Relaxed surfaces of Fe9Ir3B4 (Pm)

Miller indices refer to the conventional cell with roughly a = 4.5 Å, b = 6.9 Å, c = 5.4 Å, beta = 90.0°. A slab's termination, or an adsorbate's site, needn't be the most stable one. Unless it was free, the lattice is the bulk crystal's, which may come from another functional.

A (011) slab (8 B, 18 Fe and 6 Ir atoms, net moment 45.1 μB), relaxed in RPBE with the first 16 atoms held:
32
Lattice="4.4979 0 0 -0.0085 8.8956 0 0 0 21.9624" pbc="T T F"
Fe 4.418 0.696 9.329
B 3.184 2.454 9.361
Fe 3.451 4.522 9.801
Ir 3.418 7.213 9.759
Fe 1.203 5.651 9.912
Ir 1.138 2.944 9.989
B 0.935 7.702 10.387
Fe 2.153 0.528 10.488
Fe 3.451 2.378 11.474
B 0.191 4.145 11.528
Fe 0.018 0.007 11.926
Fe 4.409 6.217 11.962
Fe 2.145 7.382 12.081
Ir 2.22 4.637 12.16
B 2.483 0.499 12.557
Fe 1.203 2.21 12.595
Fe 3.441 7.855 7.208
B 0.211 0.689 7.324
Fe 4.493 2.762 7.672
Ir 2.285 1.216 7.776
Fe 2.26 3.979 7.776
Fe 0.118 5.48 7.757
B 2.495 6.029 8.157
Fe 1.187 7.768 8.239
Fe 4.413 4.021 13.687
B 3.197 5.794 13.84
Ir 3.38 1.666 14.106
Fe 3.391 7.889 14.109
Fe 1.127 0.143 14.22
Ir 1.069 6.387 14.163
B 0.939 2.225 14.604
Fe 2.131 3.964 14.715

A (011) slab (8 B, 18 Fe and 6 Ir atoms, net moment 45.1 μB), relaxed in RPBE with the first 16 atoms held:
32
Lattice="4.4979 0 0 -0.0085 8.8956 0 0 0 21.9624" pbc="T T F"
Fe 3.441 7.855 5.958
B 0.211 0.689 6.074
Fe 4.493 2.762 6.422
Ir 2.285 1.216 6.526
Fe 2.26 3.979 6.526
Fe 0.118 5.48 6.507
B 2.495 6.029 6.907
Fe 1.187 7.768 6.989
Fe 4.418 0.696 8.079
B 3.184 2.454 8.111
Ir 3.418 7.213 8.509
Fe 3.451 4.522 8.551
Ir 1.138 2.944 8.739
Fe 1.203 5.651 8.662
B 0.935 7.702 9.137
Fe 2.153 0.528 9.238
Fe 3.451 2.372 10.236
B 0.216 4.148 10.275
Fe 4.373 6.205 10.722
Fe 4.486 8.87 10.685
Fe 2.14 7.385 10.808
Ir 2.261 4.643 10.927
B 2.461 0.491 11.316
Fe 1.167 2.19 11.264
Fe 4.439 4.017 12.438
B 3.209 5.785 12.624
Ir 3.354 1.676 12.843
Ir 1.073 6.392 12.906
Fe 3.377 7.886 12.858
Fe 1.108 0.143 12.96
B 0.941 2.22 13.306
Fe 2.144 3.964 13.467

A (011) slab (8 B, 18 Fe and 6 Ir atoms, net moment 45 μB), relaxed in RPBE with the first 16 atoms held:
32
Lattice="4.4979 0 0 -0.0085 8.8956 0 0 0 21.9624" pbc="T T F"
Fe 2.131 3.964 5.997
B 0.939 2.225 6.108
Fe 1.127 0.143 6.493
Ir 1.069 6.387 6.55
Ir 3.38 1.666 6.606
Fe 3.391 7.889 6.604
B 3.197 5.794 6.872
Fe 4.413 4.021 7.026
Fe 1.203 2.21 8.117
B 2.483 0.499 8.156
Ir 2.22 4.637 8.552
Fe 2.145 7.382 8.631
Fe 0.018 0.007 8.787
Fe 4.409 6.217 8.751
Fe 3.451 2.378 9.238
B 0.191 4.145 9.184
Fe 2.157 0.536 10.236
B 0.932 7.694 10.346
Ir 1.168 2.975 10.692
Fe 1.236 5.654 10.822
Fe 3.458 4.492 10.9
Ir 3.395 7.198 10.948
Fe 4.444 0.694 11.277
B 3.146 2.399 11.372
Fe 1.174 7.752 12.476
B 2.501 6.012 12.567
Ir 2.301 1.172 12.933
Fe 2.279 3.957 12.942
Fe 0.014 2.734 12.986
Fe 0.126 5.45 12.951
B 0.198 0.667 13.326
Fe 3.447 7.819 13.496

A (011) slab with OH added as an adsorbate (16 B, 36 Fe, 1 H, 12 Ir and 1 O atoms, net moment 90.4 μB), relaxed in RPBE with the first 32 atoms held:
66
Lattice="-8.9958 0 0 -4.4894 -8.8956 0 0 0 21.9624" pbc="T T F"
Fe -5.546 -1.04 5.958
Fe -1.048 -1.04 5.958
B -8.776 -8.207 6.074
B -4.278 -8.207 6.074
Fe -8.992 -6.133 6.422
Fe -4.494 -6.133 6.422
Ir -11.2 -7.679 6.526
Ir -6.703 -7.679 6.526
Fe -11.226 -4.916 6.526
Fe -6.728 -4.916 6.526
Fe -8.869 -3.416 6.507
Fe -4.372 -3.416 6.507
B -6.493 -2.867 6.907
B -1.995 -2.867 6.907
Fe -7.801 -1.128 6.989
Fe -3.303 -1.128 6.989
Fe -9.068 -8.2 8.079
Fe -4.57 -8.2 8.079
B -10.301 -6.441 8.111
B -5.803 -6.441 8.111
Ir -5.57 -1.683 8.509
Ir -1.072 -1.683 8.509
Fe -10.034 -4.373 8.551
Fe -5.536 -4.373 8.551
Ir -7.849 -5.952 8.739
Ir -3.352 -5.952 8.739
Fe -7.784 -3.245 8.662
Fe -3.286 -3.245 8.662
B -8.053 -1.193 9.137
B -3.555 -1.193 9.137
Fe -11.332 -8.367 9.238
Fe -6.834 -8.367 9.238
Fe -10.057 -6.541 10.23
Fe -5.502 -6.511 10.272
B -8.836 -4.753 10.291
B -4.206 -4.743 10.251
Fe -13.427 -8.874 10.706
Fe -9.114 -2.655 10.72
Fe -4.617 -2.71 10.714
Fe -4.534 -0.05 10.663
Fe -6.841 -1.515 10.827
Fe -2.356 -1.514 10.784
Ir -6.804 -4.252 10.889
Ir -2.176 -4.259 10.955
Fe -7.81 -6.732 11.191
B -11.061 -8.382 11.318
B -6.484 -8.432 11.276
Fe -12.245 -6.651 11.58
Fe -4.616 -4.796 12.317
Fe -9.017 -4.907 12.481
B -5.814 -3.079 12.549
B -10.245 -3.134 12.692
Ir -9.897 -7.319 12.77
Fe -1.082 -1.004 12.798
Fe -7.808 -8.817 12.917
Ir -5.745 -7.189 12.872
Ir -7.949 -2.495 12.913
Ir -3.37 -2.515 12.889
Fe -5.594 -1.021 12.869
Fe -12.344 -8.701 13.017
B -7.87 -6.693 13.308
Fe -11.307 -4.966 13.445
Fe -6.815 -4.852 13.474
B -3.919 -6.518 13.627
O -3.331 -6.159 14.907
H -3.988 -5.714 15.475

A (011) slab (16 B, 36 Fe and 12 Ir atoms, net moment 90.3 μB), relaxed in RPBE with the first 32 atoms held:
64
Lattice="-8.9958 0 0 -4.4894 -8.8956 0 0 0 21.9624" pbc="T T F"
Fe -5.546 -1.04 5.958
Fe -1.048 -1.04 5.958
B -8.776 -8.207 6.074
B -4.278 -8.207 6.074
Fe -8.992 -6.133 6.422
Fe -4.494 -6.133 6.422
Ir -11.2 -7.679 6.526
Ir -6.703 -7.679 6.526
Fe -11.226 -4.916 6.526
Fe -6.728 -4.916 6.526
Fe -8.869 -3.416 6.507
Fe -4.372 -3.416 6.507
B -6.493 -2.867 6.907
B -1.995 -2.867 6.907
Fe -7.801 -1.128 6.989
Fe -3.303 -1.128 6.989
Fe -9.068 -8.2 8.079
Fe -4.57 -8.2 8.079
B -10.301 -6.441 8.111
B -5.803 -6.441 8.111
Ir -5.57 -1.683 8.509
Ir -1.072 -1.683 8.509
Fe -10.034 -4.373 8.551
Fe -5.536 -4.373 8.551
Ir -7.849 -5.952 8.739
Ir -3.352 -5.952 8.739
Fe -7.784 -3.245 8.662
Fe -3.286 -3.245 8.662
B -8.053 -1.193 9.137
B -3.555 -1.193 9.137
Fe -11.332 -8.367 9.238
Fe -6.834 -8.367 9.238
Fe -10.044 -6.536 10.223
Fe -5.525 -6.505 10.255
B -8.828 -4.746 10.288
B -4.211 -4.743 10.257
Fe -13.428 -8.894 10.724
Fe -9.108 -2.657 10.724
Fe -4.614 -2.704 10.72
Fe -4.524 -0.032 10.666
Fe -6.832 -1.515 10.817
Fe -2.356 -1.516 10.799
Ir -6.792 -4.242 10.902
Ir -2.169 -4.246 10.953
Fe -7.818 -6.709 11.204
B -11.061 -8.392 11.336
B -6.507 -8.428 11.275
Fe -12.276 -6.672 11.398
Fe -4.621 -4.801 12.338
Fe -9.01 -4.896 12.483
B -5.814 -3.063 12.562
B -10.262 -3.139 12.691
Ir -9.923 -7.28 12.782
Fe -1.067 -0.99 12.817
Fe -7.854 -8.849 12.932
Ir -5.789 -7.209 12.856
Ir -7.947 -2.461 12.917
Ir -3.363 -2.543 12.903
Fe -5.632 -0.995 12.868
Fe -12.348 -8.527 13.108
B -7.894 -6.686 13.303
B -3.949 -6.457 13.413
Fe -11.403 -5.132 13.398
Fe -6.809 -4.827 13.504

A (011) slab with O2H added as an adsorbate (16 B, 36 Fe, 1 H, 12 Ir and 2 O atoms, net moment 90.6 μB), relaxed in RPBE with the first 32 atoms held:
67
Lattice="-8.9958 0 0 -4.4894 -8.8956 0 0 0 21.9624" pbc="T T F"
Fe -11.354 -4.931 5.997
Fe -6.856 -4.931 5.997
B -8.048 -6.671 6.108
B -3.55 -6.671 6.108
Fe -12.358 -8.753 6.493
Fe -7.86 -8.753 6.493
Ir -7.918 -2.509 6.55
Ir -3.421 -2.509 6.55
Ir -10.105 -7.229 6.606
Ir -5.607 -7.229 6.606
Fe -5.596 -1.007 6.604
Fe -1.098 -1.007 6.604
B -10.288 -3.102 6.872
B -5.791 -3.102 6.872
Fe -9.072 -4.874 7.026
Fe -4.574 -4.874 7.026
Fe -12.282 -6.685 8.117
Fe -7.784 -6.685 8.117
B -11.002 -8.397 8.156
B -6.504 -8.397 8.156
Ir -6.767 -4.258 8.552
Ir -2.27 -4.258 8.552
Fe -6.842 -1.514 8.631
Fe -2.345 -1.514 8.631
Fe -13.467 -8.889 8.787
Fe -8.969 -8.889 8.787
Fe -9.076 -2.679 8.751
Fe -4.578 -2.679 8.751
Fe -10.034 -6.518 9.238
Fe -5.536 -6.518 9.238
B -8.796 -4.751 9.184
B -4.298 -4.751 9.184
Fe -11.329 -8.366 10.235
Fe -6.831 -8.365 10.234
B -8.071 -1.221 10.319
B -3.56 -1.2 10.34
Ir -7.82 -5.928 10.69
Ir -3.319 -5.924 10.689
Fe -3.263 -3.245 10.794
Fe -10.014 -4.399 10.936
Fe -5.537 -4.407 10.899
Fe -7.773 -3.249 10.852
Ir -5.593 -1.702 10.936
Ir -1.101 -1.702 10.962
Fe -9.045 -8.209 11.281
Fe -4.539 -8.217 11.267
B -10.342 -6.508 11.377
B -5.84 -6.502 11.362
Fe -7.811 -1.138 12.436
B -6.449 -2.893 12.53
B -2.019 -2.912 12.51
Fe -3.308 -1.146 12.468
Ir -11.207 -7.728 12.936
Ir -6.664 -7.741 12.919
Fe -6.709 -4.941 12.94
Fe -4.349 -3.449 12.941
Fe -8.969 -6.182 12.979
Fe -4.481 -6.167 12.977
Fe -11.217 -4.959 12.955
Fe -8.896 -3.439 13.154
B -8.772 -8.234 13.326
B -4.338 -8.246 13.314
Fe -5.525 -1.072 13.485
Fe -1.053 -1.12 13.608
O -9.382 -2.484 14.846
H -8.152 -1.218 15.669
O -8.254 -2.184 15.801

A (011) slab (16 B, 36 Fe and 12 Ir atoms, net moment 90.2 μB), relaxed in RPBE with the first 32 atoms held:
64
Lattice="-8.9958 0 0 -4.4894 -8.8956 0 0 0 21.9624" pbc="T T F"
Fe -11.354 -4.931 5.997
Fe -6.856 -4.931 5.997
B -8.048 -6.671 6.108
B -3.55 -6.671 6.108
Fe -12.358 -8.753 6.493
Fe -7.86 -8.753 6.493
Ir -7.918 -2.509 6.55
Ir -3.421 -2.509 6.55
Ir -10.105 -7.229 6.606
Ir -5.607 -7.229 6.606
Fe -5.596 -1.007 6.604
Fe -1.098 -1.007 6.604
B -10.288 -3.102 6.872
B -5.791 -3.102 6.872
Fe -9.072 -4.874 7.026
Fe -4.574 -4.874 7.026
Fe -12.282 -6.685 8.117
Fe -7.784 -6.685 8.117
B -11.002 -8.397 8.156
B -6.504 -8.397 8.156
Ir -6.767 -4.258 8.552
Ir -2.27 -4.258 8.552
Fe -6.842 -1.514 8.631
Fe -2.345 -1.514 8.631
Fe -13.467 -8.889 8.787
Fe -8.969 -8.889 8.787
Fe -9.076 -2.679 8.751
Fe -4.578 -2.679 8.751
Fe -10.034 -6.518 9.238
Fe -5.536 -6.518 9.238
B -8.796 -4.751 9.184
B -4.298 -4.751 9.184
Fe -11.328 -8.359 10.237
Fe -6.831 -8.362 10.236
B -8.052 -1.204 10.344
B -3.56 -1.2 10.344
Ir -7.819 -5.922 10.691
Ir -3.319 -5.916 10.694
Fe -7.754 -3.243 10.826
Fe -3.251 -3.236 10.819
Fe -10.027 -4.406 10.902
Fe -5.53 -4.403 10.899
Ir -5.595 -1.7 10.948
Ir -1.089 -1.7 10.949
Fe -9.043 -8.203 11.281
Fe -4.541 -8.202 11.272
B -10.338 -6.499 11.374
B -5.84 -6.494 11.367
Fe -7.815 -1.14 12.479
Fe -3.309 -1.143 12.47
B -6.482 -2.883 12.566
B -1.985 -2.883 12.563
Ir -11.195 -7.719 12.933
Ir -6.669 -7.721 12.933
Fe -6.705 -4.94 12.945
Fe -4.363 -3.445 12.948
Fe -8.969 -6.169 12.986
Fe -4.471 -6.154 12.983
Fe -11.196 -4.935 12.951
Fe -8.856 -3.443 12.96
B -8.769 -8.231 13.326
B -4.303 -8.222 13.326
Fe -5.536 -1.066 13.492
Fe -1.038 -1.083 13.503
